Relaxed structures from a DFT study of these cases:
- the reaction GaCl3* + NH3(g) → GaCl3(NH3)* at a top Ga atom (originally bonded to 3 O) on bare β-Ga2O3(010)
- the reaction GaCl3(NH3)* + 3 H* (on O) → Ga vacancy holding 3 H + GaCl3(NH3)(g) at a top Ga atom (originally bonded to 3 O) on bare β-Ga2O3(010)
- the reaction Ga* + 3 HCl(g) + NH3(g) → Ga vacancy holding 3 H + GaCl3(NH3)(g) at a top Ga atom (originally bonded to 3 O) on bare β-Ga2O3(010)
- the etch reaction 1/2 Ga2O3(s) + 3 HCl(g) + NH3(g) → GaCl3(NH3)(g) + 1.5 H2O(g) of bulk Ga2O3 (C2/m)
- a top Ga atom (originally bonded to 3 O) carrying 3 Cl (the surface has 3 H on its O atoms) on bare β-Ga2O3(010)
- a top Ga atom (originally bonded to 3 O) carrying 3 Cl and 1 NH3 (the surface has 3 H on its O atoms) on bare β-Ga2O3(010)

They can include metastable forms and reference structures, such as a clean host or a free molecule. Learned potentials proposed many of the starting structures, and made any amorphous part.

A slab (3 Cl, 48 Ga, 6 H, 1 N and 72 O atoms), relaxed in r2SCAN+rVV10 with the first 40 atoms held:
130
Lattice="11.595 0 0 -2.9132 11.8541 0 0 0 27.5" pbc="T T F"
O 1.456 0.069 6.014
O 7.253 0.069 6.014
O 1.499 3.641 6.036
O 7.296 3.641 6.036
O 4.134 3.983 6
O 9.931 3.983 6
O -1.263 7.878 6
O 4.535 7.878 6
O 1.372 8.219 6.035
O 7.17 8.219 6.035
O 1.416 11.791 6.014
O 7.213 11.791 6.014
Ga 1.415 1.8 6.404
Ga 7.213 1.8 6.404
Ga -0.049 4.481 6.366
Ga 5.748 4.481 6.366
Ga 2.92 7.38 6.366
Ga 8.718 7.38 6.366
Ga 1.456 10.06 6.404
Ga 7.253 10.06 6.404
Ga 4.34 0.983 7.488
Ga 10.137 0.983 7.488
Ga 3.006 4.064 7.471
Ga 8.803 4.064 7.471
Ga -0.135 7.796 7.471
Ga 5.663 7.796 7.471
Ga -1.469 10.877 7.488
Ga 4.329 10.877 7.488
O 0.099 5.854 7.574
O 5.896 5.854 7.574
O 2.772 6.006 7.574
O 8.57 6.006 7.574
O 0.068 2.008 7.723
O 5.866 2.008 7.723
O 2.818 2.07 7.684
O 8.616 2.07 7.684
O 0.053 9.79 7.684
O 5.85 9.79 7.684
O 2.803 9.852 7.722
O 8.6 9.852 7.722
O 4.196 4.079 9.049
O 10.003 4.082 9.023
O -1.332 7.785 9.043
O 4.474 7.781 9.036
O 4.292 0.016 9.113
O 10.093 0.031 9.127
O 1.574 3.875 9.1
O 7.356 3.869 9.136
O 1.298 7.985 9.108
O 7.118 7.994 9.135
O -1.416 11.838 9.112
O 4.347 11.825 9.125
Ga 1.332 1.888 9.241
Ga 0.03 4.908 9.176
Ga 5.814 4.916 9.182
Ga 2.852 6.949 9.178
Ga 8.651 6.933 9.191
Ga 1.535 9.968 9.216
Ga 7.131 1.875 9.278
Ga 7.333 9.986 9.278
Ga 2.994 4.029 10.52
Ga 8.84 3.999 10.493
Ga -0.144 7.809 10.51
Ga 5.663 7.868 10.502
Ga 4.294 1.019 10.649
O 2.772 2.082 10.649
O 8.594 2.091 10.626
O 5.867 9.782 10.623
Ga 10.12 1.033 10.671
O 0.128 1.906 10.721
O 0.04 5.917 10.68
O 2.84 5.936 10.679
O 8.592 5.899 10.694
O 5.881 5.958 10.683
O 0.094 9.785 10.655
O 2.726 9.942 10.735
Ga 4.332 10.804 10.664
Ga -1.442 10.878 10.673
O 5.914 1.862 10.772
O 8.531 10.037 10.78
O 4.246 4.001 12.038
O -1.373 7.843 12.027
O 1.498 3.931 12.073
O 10.003 4.019 12.052
O 4.473 7.825 12.052
O 1.394 7.947 12.074
O 1.575 0.041 12.223
O 7.412 0.01 12.217
O 7.176 3.798 12.234
Ga 5.753 4.974 12.234
O 7.254 8.05 12.189
Ga 1.482 9.927 12.187
O 1.356 11.833 12.217
O 9.974 0.056 12.31
Ga 1.229 1.953 12.328
Ga -0.029 4.973 12.3
Ga 2.901 6.88 12.287
Ga 8.702 6.871 12.284
H 5.484 11.81 12.373
Ga 6.878 1.869 12.452
Ga 7.628 10.01 12.494
Ga 5.759 7.91 13.348
Ga 8.698 4.018 13.36
Ga 2.912 4.144 13.359
Ga -0.047 7.745 13.35
O 0.173 9.556 13.61
Ga 4.058 1.076 13.703
O 0.054 2.112 13.727
O 2.756 2.365 13.695
Ga -1.195 10.791 13.735
Ga 10.122 1.245 13.792
O 8.539 2.23 13.778
O 8.455 5.78 13.766
O 2.989 5.869 13.785
O -0.051 6.018 13.783
O 5.98 6.092 13.773
O 6.035 9.655 13.783
O 5.726 1.71 13.913
O 8.838 9.976 13.857
H 7 5.963 13.964
Cl 2.985 9.613 14.222
O 2.817 0.065 14.854
H 6.549 0.758 14.95
Ga 5.064 10.398 15.143
H 2.28 0.806 15.178
Cl 9.998 0.04 15.682
N 6.99 0.159 15.713
H 7.597 0.759 16.264
H 3.322 11.681 16.308
Cl 5.189 9.08 16.849

A slab (3 Cl, 48 Ga, 6 H, 1 N and 72 O atoms), relaxed in r2SCAN+rVV10 with the first 40 atoms held:
130
Lattice="11.595 0 0 -2.9132 11.8541 0 0 0 27.5" pbc="T T F"
O 1.456 0.069 6.014
O 7.253 0.069 6.014
O 1.499 3.641 6.036
O 7.296 3.641 6.036
O 4.134 3.983 6
O 9.931 3.983 6
O -1.263 7.878 6
O 4.535 7.878 6
O 1.372 8.219 6.035
O 7.17 8.219 6.035
O 1.416 11.791 6.014
O 7.213 11.791 6.014
Ga 1.415 1.8 6.404
Ga 7.213 1.8 6.404
Ga -0.049 4.481 6.366
Ga 5.748 4.481 6.366
Ga 2.92 7.38 6.366
Ga 8.718 7.38 6.366
Ga 1.456 10.06 6.404
Ga 7.253 10.06 6.404
Ga 4.34 0.983 7.488
Ga 10.137 0.983 7.488
Ga 3.006 4.064 7.471
Ga 8.803 4.064 7.471
Ga -0.135 7.796 7.471
Ga 5.663 7.796 7.471
Ga -1.469 10.877 7.488
Ga 4.329 10.877 7.488
O 0.099 5.854 7.574
O 5.896 5.854 7.574
O 2.772 6.006 7.574
O 8.57 6.006 7.574
O 0.068 2.008 7.723
O 5.866 2.008 7.723
O 2.818 2.07 7.684
O 8.616 2.07 7.684
O 0.053 9.79 7.684
O 5.85 9.79 7.684
O 2.803 9.852 7.722
O 8.6 9.852 7.722
O 4.198 4.074 9.045
O 9.995 4.091 9.031
O -1.341 7.782 9.037
O 4.488 7.782 9.049
O 4.286 0.016 9.114
O 10.098 0.027 9.126
O 1.572 3.871 9.099
O 7.353 3.874 9.143
O 1.292 7.985 9.111
O 7.119 7.997 9.143
O -1.416 11.835 9.11
O 4.34 11.83 9.118
Ga 1.334 1.887 9.237
Ga 0.029 4.906 9.178
Ga 5.809 4.925 9.185
Ga 8.639 6.928 9.194
Ga 2.864 6.959 9.175
Ga 1.528 9.966 9.184
Ga 7.137 1.88 9.283
Ga 7.322 9.982 9.286
Ga 2.998 4.027 10.516
Ga 8.83 4.007 10.507
Ga -0.172 7.787 10.501
Ga 5.679 7.88 10.549
O 2.78 2.073 10.647
O 8.6 2.086 10.627
O 0.052 9.78 10.629
O 5.856 9.793 10.607
Ga 4.31 1.024 10.651
Ga 10.118 1.017 10.678
O 0.14 1.874 10.72
O 0.048 5.915 10.686
O 2.845 5.936 10.668
O 8.601 5.92 10.713
O 5.871 5.967 10.684
O 2.706 9.951 10.715
Ga 4.325 10.804 10.652
Ga -1.485 10.893 10.675
O 5.934 1.845 10.788
O 8.516 10.024 10.804
O 4.263 3.989 12.023
O 1.511 3.92 12.053
O 10.014 4.019 12.05
O -1.358 7.86 12.053
O 4.448 7.887 12.054
O 1.423 7.968 12.08
Ga 1.369 9.936 12.058
O 1.611 0.025 12.235
O 7.19 3.805 12.21
Ga 5.765 4.98 12.231
O 7.195 8.055 12.235
O 1.381 11.823 12.223
O 4.486 11.821 12.228
O 10 0.051 12.321
Ga 1.254 1.943 12.315
Ga -0.016 4.963 12.309
Ga 2.921 6.874 12.272
Ga 8.673 6.914 12.303
H 5.454 11.726 12.428
Ga 6.919 1.859 12.472
Ga 7.654 9.987 12.558
Ga 2.925 4.126 13.34
Ga 8.699 4.047 13.353
Ga -0.008 7.746 13.353
Ga 5.613 7.957 13.481
O 0.31 9.57 13.649
Ga 4.111 1.09 13.713
Ga 10.136 1.289 13.746
O 0.076 2.145 13.701
O 8.546 2.246 13.735
O 2.785 2.349 13.684
O 2.97 5.846 13.756
O 8.474 5.799 13.771
O -0.019 6.02 13.784
O 5.961 6.084 13.751
O 6.161 9.709 13.85
Ga -1.118 10.789 13.755
O 5.794 1.636 13.944
O 8.93 9.952 13.878
H 6.96 5.98 13.96
O 2.885 0.061 14.873
H 6.738 0.317 14.902
H 2.347 0.793 15.215
Cl 3.995 8.337 15.157
Ga 5.597 10.234 15.502
Cl 10.048 0.255 15.738
N 4.061 11.512 15.677
H 3.223 10.968 15.87
H 7.153 0.243 16.49
Cl 6.172 9.496 17.439

A slab (3 Cl, 48 Ga, 6 H, 1 N and 72 O atoms), relaxed in r2SCAN+rVV10 with the first 40 atoms held:
130
Lattice="11.595 0 0 -2.9132 11.8541 0 0 0 27.5" pbc="T T F"
O 1.456 0.069 6.014
O 7.253 0.069 6.014
O 1.499 3.641 6.036
O 7.296 3.641 6.036
O 4.134 3.983 6
O 9.931 3.983 6
O -1.263 7.878 6
O 4.535 7.878 6
O 1.372 8.219 6.035
O 7.17 8.219 6.035
O 1.416 11.791 6.014
O 7.213 11.791 6.014
Ga 1.415 1.8 6.404
Ga 7.213 1.8 6.404
Ga -0.049 4.481 6.366
Ga 5.748 4.481 6.366
Ga 2.92 7.38 6.366
Ga 8.718 7.38 6.366
Ga 1.456 10.06 6.404
Ga 7.253 10.06 6.404
Ga 4.34 0.983 7.488
Ga 10.137 0.983 7.488
Ga 3.006 4.064 7.471
Ga 8.803 4.064 7.471
Ga -0.135 7.796 7.471
Ga 5.663 7.796 7.471
Ga -1.469 10.877 7.488
Ga 4.329 10.877 7.488
O 0.099 5.854 7.574
O 5.896 5.854 7.574
O 2.772 6.006 7.574
O 8.57 6.006 7.574
O 0.068 2.008 7.723
O 5.866 2.008 7.723
O 2.818 2.07 7.684
O 8.616 2.07 7.684
O 0.053 9.79 7.684
O 5.85 9.79 7.684
O 2.803 9.852 7.722
O 8.6 9.852 7.722
O 4.198 4.08 9.049
O 10.009 4.079 9.019
O -1.332 7.78 9.041
O 4.287 0.014 9.112
O 10.093 0.03 9.119
O 1.581 3.879 9.097
O 7.355 3.872 9.133
O 4.486 7.774 9.06
O 1.301 7.982 9.11
O 7.116 7.986 9.144
O -1.42 11.841 9.108
O 4.341 11.825 9.129
Ga 1.336 1.893 9.237
Ga 0.036 4.907 9.175
Ga 5.815 4.921 9.183
Ga 2.861 6.948 9.183
Ga 8.647 6.931 9.195
Ga 1.537 9.964 9.215
Ga 7.125 1.878 9.281
Ga 7.318 9.978 9.262
Ga 2.999 4.032 10.521
Ga 8.849 3.999 10.486
Ga -0.148 7.801 10.507
Ga 4.285 1.02 10.644
Ga 10.123 1.062 10.639
O 8.589 2.103 10.61
Ga 5.669 7.861 10.553
O 0.086 9.779 10.647
O 5.866 9.78 10.607
O 0.131 1.929 10.712
O 2.767 2.087 10.651
O 0.036 5.91 10.682
O 2.835 5.936 10.687
O 5.882 5.949 10.69
O 8.595 5.889 10.698
O 2.721 9.942 10.739
Ga 4.331 10.801 10.669
Ga -1.453 10.867 10.658
O 5.901 1.866 10.777
O 8.523 10.018 10.757
O 4.24 4.003 12.043
O -1.39 7.835 12.015
O 1.485 3.921 12.089
O 10.006 3.991 12.057
O 4.481 7.798 12.115
O 1.383 7.946 12.08
O 1.563 0.034 12.202
O 7.424 0.033 12.209
Ga 5.75 4.976 12.243
O 7.224 8.017 12.226
Ga 1.451 9.928 12.174
O 1.34 11.836 12.208
H 8.42 0.001 12.324
O 9.982 0.103 12.264
Ga 1.231 1.947 12.321
O 7.157 3.774 12.268
Ga -0.038 4.971 12.301
Ga 2.896 6.878 12.3
Ga 8.683 6.863 12.292
Ga 7.584 10.015 12.434
Ga 6.848 1.865 12.464
Ga -0.071 7.741 13.341
Ga 8.695 4.006 13.366
Ga 2.907 4.142 13.363
Ga 5.744 7.925 13.463
O 5.945 9.791 13.479
O 0.127 9.553 13.599
Ga 4.042 1.046 13.713
O 2.772 2.361 13.695
Ga -1.247 10.782 13.716
Ga 10.129 1.246 13.764
O 0.098 2.041 13.771
O 8.551 2.224 13.812
O 8.472 5.766 13.773
O 2.957 5.864 13.8
O -0.067 6.016 13.783
O 5.975 6.056 13.784
O 8.777 9.985 13.825
O 5.731 1.635 13.954
H 6.982 5.932 13.98
Cl 2.894 9.713 14.184
O 2.756 0.063 14.842
Ga 5.049 10.448 14.898
H 6.512 0.721 14.965
H 2.213 0.825 15.108
Cl 7.023 11.801 15.644
N 6.968 0.08 15.717
Cl 5.353 8.457 15.964
H 7.57 0.655 16.3
H 3.294 11.557 16.276

A slab (3 Cl, 48 Ga, 6 H, 1 N and 72 O atoms), relaxed in r2SCAN+rVV10 with the first 40 atoms held:
130
Lattice="11.595 0 0 -2.9132 11.8541 0 0 0 27.5" pbc="T T F"
O 1.456 0.069 6.014
O 7.253 0.069 6.014
O 1.499 3.641 6.036
O 7.296 3.641 6.036
O 4.134 3.983 6
O 9.931 3.983 6
O -1.263 7.878 6
O 4.535 7.878 6
O 1.372 8.219 6.035
O 7.17 8.219 6.035
O 1.416 11.791 6.014
O 7.213 11.791 6.014
Ga 1.415 1.8 6.404
Ga 7.213 1.8 6.404
Ga -0.049 4.481 6.366
Ga 5.748 4.481 6.366
Ga 2.92 7.38 6.366
Ga 8.718 7.38 6.366
Ga 1.456 10.06 6.404
Ga 7.253 10.06 6.404
Ga 4.34 0.983 7.488
Ga 10.137 0.983 7.488
Ga 3.006 4.064 7.471
Ga 8.803 4.064 7.471
Ga -0.135 7.796 7.471
Ga 5.663 7.796 7.471
Ga -1.469 10.877 7.488
Ga 4.329 10.877 7.488
O 0.099 5.854 7.574
O 5.896 5.854 7.574
O 2.772 6.006 7.574
O 8.57 6.006 7.574
O 0.068 2.008 7.723
O 5.866 2.008 7.723
O 2.818 2.07 7.684
O 8.616 2.07 7.684
O 0.053 9.79 7.684
O 5.85 9.79 7.684
O 2.803 9.852 7.722
O 8.6 9.852 7.722
O 4.196 4.075 9.043
O 9.991 4.087 9.034
O -1.34 7.785 9.036
O 4.287 0.015 9.116
O 10.098 0.026 9.125
O 1.57 3.871 9.099
O 7.352 3.873 9.138
O 4.49 7.785 9.053
O 1.294 7.987 9.112
O 7.12 8 9.144
O -1.416 11.835 9.109
O 4.342 11.827 9.122
Ga 1.336 1.887 9.237
Ga 0.024 4.904 9.178
Ga 5.808 4.924 9.183
Ga 8.639 6.93 9.192
Ga 2.866 6.962 9.174
Ga 1.528 9.967 9.184
Ga 7.14 1.879 9.277
Ga 7.322 9.981 9.288
Ga 2.995 4.029 10.515
Ga 8.821 4.005 10.511
Ga -0.171 7.788 10.499
O 2.782 2.073 10.646
O 8.599 2.077 10.627
Ga 5.683 7.88 10.556
O 0.052 9.783 10.63
O 5.856 9.795 10.612
Ga 4.312 1.024 10.653
Ga 10.119 1.014 10.678
O 0.141 1.868 10.72
O 0.05 5.917 10.683
O 2.848 5.94 10.667
O 8.606 5.92 10.708
O 5.87 5.965 10.681
O 2.707 9.952 10.719
Ga 4.325 10.804 10.656
Ga -1.484 10.898 10.677
O 5.936 1.848 10.777
O 8.516 10.029 10.807
O 1.512 3.925 12.043
O 4.26 3.99 12.019
O 10.02 4.016 12.045
O -1.355 7.862 12.052
O 4.457 7.892 12.07
O 1.428 7.969 12.081
Ga 1.366 9.936 12.058
O 1.619 0.031 12.237
O 7.219 3.816 12.176
Ga 5.771 4.966 12.222
O 7.202 8.043 12.223
O 1.397 11.825 12.233
O 9.986 0.045 12.323
Ga 1.25 1.95 12.318
Ga -0.015 4.965 12.304
Ga 2.927 6.876 12.27
Ga 8.682 6.905 12.299
O 4.476 11.817 12.254
H 5.457 11.743 12.421
Ga 6.91 1.881 12.46
Ga 7.664 9.977 12.562
Ga 2.925 4.131 13.338
Ga 8.711 4.043 13.353
Ga -0.005 7.746 13.353
Ga 5.634 7.93 13.492
Ga 4.105 1.122 13.703
Ga 10.131 1.285 13.745
O 0.059 2.156 13.691
O 8.539 2.245 13.74
O 2.756 2.358 13.686
O 5.979 6.056 13.743
O 0.317 9.571 13.652
O 8.487 5.794 13.771
O 2.968 5.85 13.755
O -0.021 6.019 13.781
Ga -1.104 10.797 13.758
O 5.748 1.768 13.895
O 6.204 9.675 13.868
O 8.945 9.958 13.879
H 6.981 5.954 13.95
H 3.905 11.422 14.311
O 2.902 0.069 14.871
H 2.364 0.792 15.231
Cl 4.106 8.25 15.235
N 4.117 11.387 15.314
Ga 5.695 10.184 15.545
H 7.153 0.509 15.579
Cl 10.074 0.256 15.743
H 3.298 11.019 15.791
Cl 6.228 9.529 17.51

A molecule (3 Cl, 1 Ga, 3 H and 1 N atoms), relaxed in r2SCAN+rVV10:
8
pbc="F F F"
Ga -0.697 0.46 -0.567
Cl -1.684 1.663 0.91
Cl 0.547 1.497 -1.973
Cl -1.788 -1.229 -1.313
N 0.722 -0.476 0.586
H 0.326 -0.756 1.478
H 1.504 0.146 0.763
H 1.071 -1.305 0.116
